Relaxed structures from a DFT study of the 180° domain wall on (11-20) in wurtzite BN

They can include metastable forms and reference structures, such as a clean host or a free molecule. Learned potentials proposed many of the starting structures, and made any amorphous part.

The unit cell (BN), relaxed in r2SCAN+rVV10:
{"group": "P6_3mc", "cell": {"a": 2.593, "c": 4.196}, "sites": [["B", "2b", "1/3", "2/3", 0.0627], ["N", "2b", "1/3", "2/3", 0.4373]]}

The unit cell (BN), relaxed in LDA:
{"group": "P6_3mc", "cell": {"a": 2.574, "c": 4.166}, "sites": [["B", "2b", "1/3", "2/3", 0.0625], ["N", "2b", "1/3", "2/3", 0.4375]]}

The unit cell (BN), relaxed in HSE06:
{"group": "P6_3mc", "cell": {"a": 2.586, "c": 4.182}, "sites": [["B", "2b", "1/3", "2/3", 0.0625], ["N", "2b", "1/3", "2/3", 0.4375]]}

The unit cell (BN), relaxed in r2SCAN:
{"group": "P6_3mc", "cell": {"a": 2.595, "c": 4.199}, "sites": [["B", "2b", "1/3", "2/3", 0.0627], ["N", "2b", "1/3", "2/3", 0.4373]]}

The unit cell (BN), relaxed in PBEsol:
{"group": "P6_3mc", "cell": {"a": 2.592, "c": 4.194}, "sites": [["B", "2b", "1/3", "2/3", 0.0625], ["N", "2b", "1/3", "2/3", 0.4375]]}
